Relaxed structures from a DFT study of an adlayer of MoCp on Mo/Si-terminated tetragonal MoSi2(110)

They can include metastable forms and reference structures, such as a clean host or a free molecule. Learned potentials proposed many of the starting structures, and made any amorphous part.

A slab (35 C, 35 H, 35 Mo and 56 Si atoms), relaxed in rev-vdW-DF2 with the first 42 atoms held:
161
Lattice="12.0174 0 0 -6.0044 10.4182 0 0 0 27.5" pbc="T T F"
Si 10.746 0.245 6
Mo 8.155 0.744 6
Si 5.564 1.243 6
Si 3.021 1.733 6
Mo 0.43 2.232 6
Si 9.857 2.732 6
Si 7.314 3.222 6
Mo 4.723 3.721 6
Si 2.132 4.22 6
Si -0.411 4.71 6
Mo -3.002 5.209 6
Si 6.424 5.708 6
Si 3.881 6.198 6
Mo 1.29 6.697 6
Si -1.301 7.197 6
Si -3.844 7.686 6
Mo 5.583 8.186 6
Si 2.992 8.685 6
Si 0.449 9.175 6
Mo -2.142 9.674 6
Si -4.733 10.173 6
Mo 0 0 8.273
Si 9.426 0.499 8.273
Si 6.884 0.989 8.273
Mo 4.293 1.488 8.273
Si 1.702 1.988 8.273
Si -0.841 2.477 8.273
Mo 8.585 2.977 8.273
Si 5.994 3.476 8.273
Si 3.451 3.966 8.273
Mo 0.86 4.465 8.273
Si -1.731 4.964 8.273
Si 7.744 5.454 8.273
Mo 5.153 5.953 8.273
Si 2.562 6.452 8.273
Si 0.019 6.942 8.273
Mo -2.572 7.441 8.273
Si 6.854 7.941 8.273
Si 4.312 8.431 8.273
Mo 1.721 8.93 8.273
Si -0.871 9.429 8.273
Si -3.413 9.919 8.273
Si 10.735 0.257 10.541
Mo 8.168 0.746 10.541
Si 5.59 1.253 10.545
Si 3.021 1.731 10.504
Mo 0.423 2.245 10.549
Mo 4.717 3.724 10.529
Mo -2.995 5.213 10.534
Si 6.426 5.696 10.535
Mo 1.294 6.7 10.547
Si -1.293 7.202 10.55
Si -3.853 7.688 10.531
Mo 5.571 8.176 10.535
Mo -2.138 9.668 10.533
Si -4.732 10.163 10.53
Si 9.854 2.743 10.57
Si 7.3 3.22 10.567
Si 2.131 4.235 10.597
Si -0.431 4.711 10.578
Si 3.868 6.201 10.598
Si 3.006 8.691 10.586
Si 0.46 9.188 10.562
Mo 0.057 0.035 12.696
Mo 4.37 1.508 12.734
Si 1.753 2.025 12.743
Si 7.712 5.472 12.742
Mo -2.588 7.471 12.712
Si 6.865 7.924 12.739
Mo 8.598 2.973 12.77
Si 3.526 3.825 12.823
Mo 0.841 4.515 12.831
Mo 5.118 5.95 12.771
Si -0.025 7 12.782
Mo 1.737 8.996 12.762
Si -0.813 9.449 12.838
Si -3.419 9.981 12.77
Si 9.497 0.5 12.898
Si 6.894 1.036 12.866
Si -0.829 2.423 12.863
Si 6.051 3.504 12.93
Si -1.761 5.054 12.934
Si 2.438 6.573 12.877
Si 4.359 8.558 12.857
H -5.515 9.788 14.542
H -2.504 6.77 14.553
H 2.775 1.278 14.756
Mo 2.608 4.956 14.759
Mo -1.819 3.491 14.939
Mo 4.039 6.965 14.859
H 1.285 8.627 14.851
Mo 8.22 1.18 15.019
Mo 0.698 2.553 15.019
Mo -2.138 9.983 14.966
C 0.696 0.318 15.119
Mo 5.436 1.478 15.118
C -2.436 7.739 15.144
H 7.775 5.056 15.381
H 3.917 9.204 15.442
C 2.045 0.758 15.515
H 0.37 6.191 15.548
H 6.976 6.664 15.454
H -4.539 8.368 15.515
C 1.682 9.448 15.473
H -0.241 7.787 15.607
H 5.519 4.474 15.746
C -1.241 8.09 15.871
C -3.519 8.324 15.859
C 3.026 9.607 15.925
C 8.497 4.597 16.037
C 6.053 6.623 16.004
H 10.749 0.596 16.076
C -0.211 0.76 16.128
C 5.265 5.454 16.14
H 7.515 2.648 16.348
H 0.187 3.901 16.254
C 0.883 10.332 16.299
C 8.482 3.21 16.384
C 0.881 5.826 16.429
H -0.223 10.304 16.418
C 1.224 4.407 16.541
C -2.392 5.191 16.648
H -2.098 6.226 16.638
C 1.862 1.523 16.716
H 4.25 2.974 16.723
C 5.426 7.681 16.714
H 5.792 8.701 16.811
C 4.127 5.791 16.921
C -3.018 8.962 17.018
C 0.502 1.478 17.112
C -1.619 8.777 17.053
C 3.018 10.372 17.125
H 2.648 2.047 17.235
C 7.724 0.419 17.344
C 5.017 2.457 17.33
C 9.593 3.002 17.275
H 3.404 5.094 17.336
C 4.216 7.173 17.257
C -1.728 4.205 17.417
H 6.429 4.198 17.743
C 1.056 6.457 17.654
H -3.614 9.506 17.747
H 9.882 0.141 17.76
H 9.84 2.08 17.779
H 3.485 7.719 17.844
H -0.959 9.128 17.842
H 0.88 7.511 17.87
H 0.084 1.982 17.979
C 1.58 4.248 17.961
H -0.843 4.372 18.028
H 3.863 0.663 18.11
H 7.389 1.097 18.13
C 5.967 3.279 18.082
C 4.614 1.422 18.285
H 1.926 3.345 18.457
C 1.48 5.474 18.594
C 6.174 2.72 19.325
C 5.334 1.562 19.451
H 1.729 5.66 19.639
H 6.847 3.109 20.089
H 5.267 0.912 20.323

A slab (35 C, 35 H, 35 Mo and 56 Si atoms), relaxed in rev-vdW-DF2 with the first 42 atoms held:
161
Lattice="12.0174 0 0 -6.0044 10.4182 0 0 0 27.5" pbc="T T F"
Si 10.746 0.245 6
Mo 8.155 0.744 6
Si 5.564 1.243 6
Si 3.021 1.733 6
Mo 0.43 2.232 6
Si 9.857 2.732 6
Si 7.314 3.222 6
Mo 4.723 3.721 6
Si 2.132 4.22 6
Si -0.411 4.71 6
Mo -3.002 5.209 6
Si 6.424 5.708 6
Si 3.881 6.198 6
Mo 1.29 6.697 6
Si -1.301 7.197 6
Si -3.844 7.686 6
Mo 5.583 8.186 6
Si 2.992 8.685 6
Si 0.449 9.175 6
Mo -2.142 9.674 6
Si -4.733 10.173 6
Mo 0 0 8.273
Si 9.426 0.499 8.273
Si 6.884 0.989 8.273
Mo 4.293 1.488 8.273
Si 1.702 1.988 8.273
Si -0.841 2.477 8.273
Mo 8.585 2.977 8.273
Si 5.994 3.476 8.273
Si 3.451 3.966 8.273
Mo 0.86 4.465 8.273
Si -1.731 4.964 8.273
Si 7.744 5.454 8.273
Mo 5.153 5.953 8.273
Si 2.562 6.452 8.273
Si 0.019 6.942 8.273
Mo -2.572 7.441 8.273
Si 6.854 7.941 8.273
Si 4.312 8.431 8.273
Mo 1.721 8.93 8.273
Si -0.871 9.429 8.273
Si -3.413 9.919 8.273
Si 10.733 0.239 10.53
Mo 8.158 0.725 10.535
Mo 0.423 2.227 10.548
Si 7.303 3.216 10.519
Mo 4.731 3.727 10.504
Mo -2.991 5.217 10.52
Si 6.427 5.702 10.514
Si -3.84 7.689 10.543
Mo 5.577 8.174 10.514
Si -4.731 10.171 10.533
Si 5.556 1.249 10.57
Si 3.025 1.756 10.551
Si 9.863 2.736 10.562
Si 2.152 4.222 10.639
Si -0.426 4.704 10.55
Si 3.872 6.17 10.591
Mo 1.289 6.692 10.556
Si -1.284 7.203 10.558
Si 2.998 8.669 10.572
Si 0.456 9.183 10.586
Mo -2.133 9.671 10.561
Mo 0.03 -0.001 12.7
Mo 8.618 2.99 12.717
Si 7.699 5.449 12.687
Mo 5.165 5.973 12.732
Si 6.866 7.925 12.728
Si 9.486 0.463 12.83
Si 6.872 1.088 12.794
Mo 4.335 1.524 12.818
Si 1.749 2.057 12.81
Si 5.976 3.514 12.775
Mo 0.798 4.488 12.826
Si 0.011 6.967 12.806
Mo -2.561 7.476 12.754
Si 4.362 8.444 12.805
Mo 1.752 8.963 12.805
Si -3.475 9.968 12.764
Si -0.829 2.38 12.862
Si -1.744 5.025 12.888
Si 2.562 6.451 12.854
Si -0.769 9.466 12.929
Si 3.465 3.929 13.33
H -2.654 6.54 14.451
H 6.406 9.696 14.535
H 1.386 8.29 14.649
H 2.755 1.076 14.842
Mo 7.978 0.792 14.911
Mo 10.035 3.373 14.867
Mo -2.294 9.682 14.946
Mo 1.856 5.113 15.017
Mo 5.521 1.108 15.146
Mo 0.547 2.428 15.104
Mo 3.828 6.596 15.119
C -2.591 7.513 15.072
C 0.601 0.205 15.15
C 1.99 9.075 15.244
H 4.197 9.059 15.215
H 7.265 4.117 15.305
H 5.227 4 15.435
H 6.844 6.137 15.447
H 7.282 8.053 15.459
C 1.958 0.626 15.559
H -0.393 7.556 15.56
C -1.405 7.812 15.847
C -3.707 8.062 15.798
C 3.33 8.683 15.805
C 8.096 3.896 15.953
C 5.076 4.91 16.007
H -0.386 5.799 16.035
C 5.945 6.03 16.034
H 10.659 0.339 16.236
C -0.306 0.577 16.201
C 8.477 2.561 16.325
C 1.218 9.656 16.348
H 7.623 1.806 16.526
H 0.144 9.539 16.468
C 8.955 4.807 16.608
H -3.118 5.887 16.584
H 4.2 2.612 16.69
H -0.135 3.445 16.685
C 0.411 5.52 16.72
C 1.782 1.332 16.793
C 0.727 4.13 16.941
C 3.994 5.152 16.898
C 5.405 6.973 16.933
C -1.808 8.472 17.038
C -3.209 8.655 16.986
H 5.811 7.96 17.14
C 0.436 1.229 17.209
C 5.008 2.071 17.203
H 3.22 4.443 17.184
C 3.309 9.186 17.196
H 2.561 1.845 17.34
C 9.538 2.699 17.288
C -2.206 4.061 17.462
C 4.19 6.438 17.46
C 2.099 9.726 17.505
H 6.457 3.769 17.646
H -3.806 9.187 17.725
H 9.981 1.871 17.832
C 0.867 6.267 17.834
H -1.157 8.816 17.834
H 3.844 0.279 17.943
C 6.017 2.826 17.95
H 0.822 7.349 17.94
H 4.161 9.164 17.875
C 4.664 0.963 18.095
H 0.033 1.66 18.122
H -1.46 4.489 18.127
H 3.518 6.926 18.155
C 1.315 4.063 18.257
H 1.803 10.163 18.46
H 1.676 3.173 18.77
C 1.399 5.36 18.773
C 6.329 2.15 19.107
C 5.486 0.991 19.2
H 1.852 5.625 19.728
H 7.072 2.46 19.841
H 5.465 0.282 20.028

A slab (35 C, 35 H, 35 Mo and 56 Si atoms), relaxed in rev-vdW-DF2 with the first 42 atoms held:
161
Lattice="12.0174 0 0 -6.0044 10.4182 0 0 0 27.5" pbc="T T F"
Si 10.746 0.245 6
Mo 8.155 0.744 6
Si 5.564 1.243 6
Si 3.021 1.733 6
Mo 0.43 2.232 6
Si 9.857 2.732 6
Si 7.314 3.222 6
Mo 4.723 3.721 6
Si 2.132 4.22 6
Si -0.411 4.71 6
Mo -3.002 5.209 6
Si 6.424 5.708 6
Si 3.881 6.198 6
Mo 1.29 6.697 6
Si -1.301 7.197 6
Si -3.844 7.686 6
Mo 5.583 8.186 6
Si 2.992 8.685 6
Si 0.449 9.175 6
Mo -2.142 9.674 6
Si -4.733 10.173 6
Mo 0 0 8.273
Si 9.426 0.499 8.273
Si 6.884 0.989 8.273
Mo 4.293 1.488 8.273
Si 1.702 1.988 8.273
Si -0.841 2.477 8.273
Mo 8.585 2.977 8.273
Si 5.994 3.476 8.273
Si 3.451 3.966 8.273
Mo 0.86 4.465 8.273
Si -1.731 4.964 8.273
Si 7.744 5.454 8.273
Mo 5.153 5.953 8.273
Si 2.562 6.452 8.273
Si 0.019 6.942 8.273
Mo -2.572 7.441 8.273
Si 6.854 7.941 8.273
Si 4.312 8.431 8.273
Mo 1.721 8.93 8.273
Si -0.871 9.429 8.273
Si -3.413 9.919 8.273
Mo 0.426 2.237 10.533
Mo 4.714 3.714 10.517
Si 2.122 4.221 10.53
Mo -2.99 5.19 10.519
Si 6.429 5.702 10.503
Si 3.861 6.195 10.519
Mo 1.288 6.693 10.517
Si -3.841 7.709 10.547
Mo -2.138 9.658 10.536
Si 10.76 0.234 10.59
Mo 8.165 0.752 10.586
Si 5.556 1.241 10.574
Si 3.014 1.712 10.558
Si 9.846 2.73 10.562
Si 7.295 3.217 10.569
Si -0.429 4.716 10.564
Si -1.29 7.186 10.552
Mo 5.586 8.197 10.551
Si 3.017 8.688 10.584
Si 0.471 9.181 10.555
Si -4.719 10.166 10.604
Si 7.773 5.618 12.639
Mo 4.243 1.489 12.729
Si 3.376 3.946 12.747
Mo 5.177 5.91 12.68
Si 0.098 7.077 12.749
Mo -2.513 7.441 12.738
Si -0.841 9.491 12.745
Mo 0.026 0.07 12.846
Si 9.491 0.604 12.841
Si 1.701 1.987 12.764
Si -0.842 2.523 12.753
Mo 8.507 2.982 12.85
Si 5.903 3.343 12.821
Mo 0.825 4.474 12.774
Si 2.603 6.406 12.797
Mo 1.773 8.961 12.807
Si -1.82 4.888 12.893
Si 6.856 7.979 12.867
Si 4.313 8.191 12.878
Si 6.81 1.005 12.951
Si -3.376 9.87 13.007
H 1.144 8.124 14.51
H 9.22 3.305 14.579
Mo 6.679 4.759 14.645
H 0.459 0.872 14.75
H 1.371 4.055 14.677
Mo -0.932 6.233 14.737
Mo 4.152 9.543 14.794
Mo 4.45 4.117 14.968
H -0.596 10.412 14.988
Mo 8.101 0.604 15.106
H 10.37 2.229 15.08
Mo -1.855 8.951 15.074
C 8.248 3.504 15.22
C 0.712 4.801 15.217
C 1.254 9.047 15.167
C 11.59 0.435 15.332
H 2.037 6.597 15.281
Mo 4.749 6.709 15.33
H 7.432 7.788 15.442
H 1.974 2.208 15.48
C 10.438 1.339 15.702
H 4.556 1.71 15.743
H -2.864 5.444 15.719
C 1.138 6.105 15.652
C 0.078 9.719 15.716
H 1.8 0.081 15.787
H 6.571 2.245 15.785
C -3.796 8.289 16.004
C 7.613 2.497 16.103
H -0.855 3.441 16.078
C -0.362 4.4 16.076
C 8.513 4.642 16.083
C 2.316 9.143 16.149
H 3.205 8.432 16.151
C -3.629 9.697 16.209
C 2.56 2.397 16.379
C 4.004 2.357 16.44
C 5.643 9.994 16.522
H 6.349 9.199 16.682
C 0.339 6.483 16.763
C -2.797 7.633 16.786
C 0.532 10.358 16.916
H 3.236 4.528 17.005
C -0.559 5.426 17.03
C 3.953 5.356 17.019
H -2.734 6.578 16.979
C 5.392 5.288 17.099
C -2.56 9.888 17.111
C 10.424 1.401 17.175
H 5.99 4.391 17.244
C 1.862 9.978 17.21
H 0.414 7.419 17.306
C 8.303 4.245 17.448
C 5.85 6.617 17.416
C 3.561 6.684 17.394
C -2.031 8.62 17.448
H 3.79 0.424 17.484
H 5.935 0.621 17.512
C 7.753 2.987 17.476
C 11.105 0.324 17.646
H 6.888 6.891 17.57
H 2.539 6.993 17.568
C 2.061 2.63 17.656
C 4.719 7.419 17.701
H 9.895 2.149 17.756
C 4.338 2.507 17.841
H -1.294 5.399 17.831
H 1.01 2.733 17.921
H -1.197 8.441 18.121
H 4.73 8.438 18.065
H 2.459 10.316 18.052
H 5.339 2.552 18.261
H 8.468 4.873 18.327
H 7.424 2.461 18.372
C 3.164 2.69 18.559
H 11.233 0.049 18.694
H 3.097 2.892 19.628

A slab (28 Mo and 56 Si atoms), relaxed in rev-vdW-DF2 with the first 42 atoms held:
84
Lattice="12.0174 0 0 -6.0044 10.4182 0 0 0 27.5" pbc="T T F"
Si 10.746 0.245 6
Mo 8.155 0.744 6
Si 5.564 1.243 6
Si 3.021 1.733 6
Mo 0.43 2.232 6
Si 9.857 2.732 6
Si 7.314 3.222 6
Mo 4.723 3.721 6
Si 2.132 4.22 6
Si -0.411 4.71 6
Mo -3.002 5.209 6
Si 6.424 5.708 6
Si 3.881 6.198 6
Mo 1.29 6.697 6
Si -1.301 7.197 6
Si -3.844 7.686 6
Mo 5.583 8.186 6
Si 2.992 8.685 6
Si 0.449 9.175 6
Mo -2.142 9.674 6
Si -4.733 10.173 6
Mo 0 0 8.273
Si 9.426 0.499 8.273
Si 6.884 0.989 8.273
Mo 4.293 1.488 8.273
Si 1.702 1.988 8.273
Si -0.841 2.477 8.273
Mo 8.585 2.977 8.273
Si 5.994 3.476 8.273
Si 3.451 3.966 8.273
Mo 0.86 4.465 8.273
Si -1.731 4.964 8.273
Si 7.744 5.454 8.273
Mo 5.153 5.953 8.273
Si 2.562 6.452 8.273
Si 0.019 6.942 8.273
Mo -2.572 7.441 8.273
Si 6.854 7.941 8.273
Si 4.312 8.431 8.273
Mo 1.721 8.93 8.273
Si -0.871 9.429 8.273
Si -3.413 9.919 8.273
Mo 8.155 0.744 10.518
Mo 0.43 2.232 10.518
Mo 4.723 3.721 10.518
Mo -3.002 5.209 10.518
Mo 1.29 6.697 10.518
Mo 5.583 8.186 10.518
Mo -2.142 9.674 10.518
Si 10.746 0.245 10.57
Si 5.564 1.244 10.569
Si 3.021 1.734 10.57
Si 9.857 2.732 10.569
Si 7.314 3.222 10.569
Si 2.132 4.22 10.569
Si -0.411 4.71 10.57
Si 6.425 5.708 10.569
Si 3.882 6.198 10.57
Si -1.3 7.197 10.569
Si -3.843 7.687 10.569
Si 2.992 8.685 10.569
Si 0.449 9.175 10.57
Si -4.732 10.173 10.569
Mo 0.001 0 12.721
Mo 4.293 1.488 12.722
Mo 8.585 2.976 12.721
Mo 0.861 4.465 12.722
Mo 5.153 5.953 12.722
Mo -2.572 7.442 12.721
Mo 1.721 8.93 12.721
Si 9.401 0.5 12.827
Si 6.908 0.988 12.826
Si 1.677 1.989 12.827
Si -0.817 2.475 12.827
Si 5.97 3.477 12.827
Si 3.476 3.964 12.827
Si -1.755 4.965 12.827
Si 7.769 5.452 12.827
Si 2.537 6.453 12.826
Si 0.044 6.941 12.827
Si 6.83 7.941 12.827
Si 4.337 8.429 12.827
Si -0.895 9.429 12.827
Si -3.389 9.918 12.826
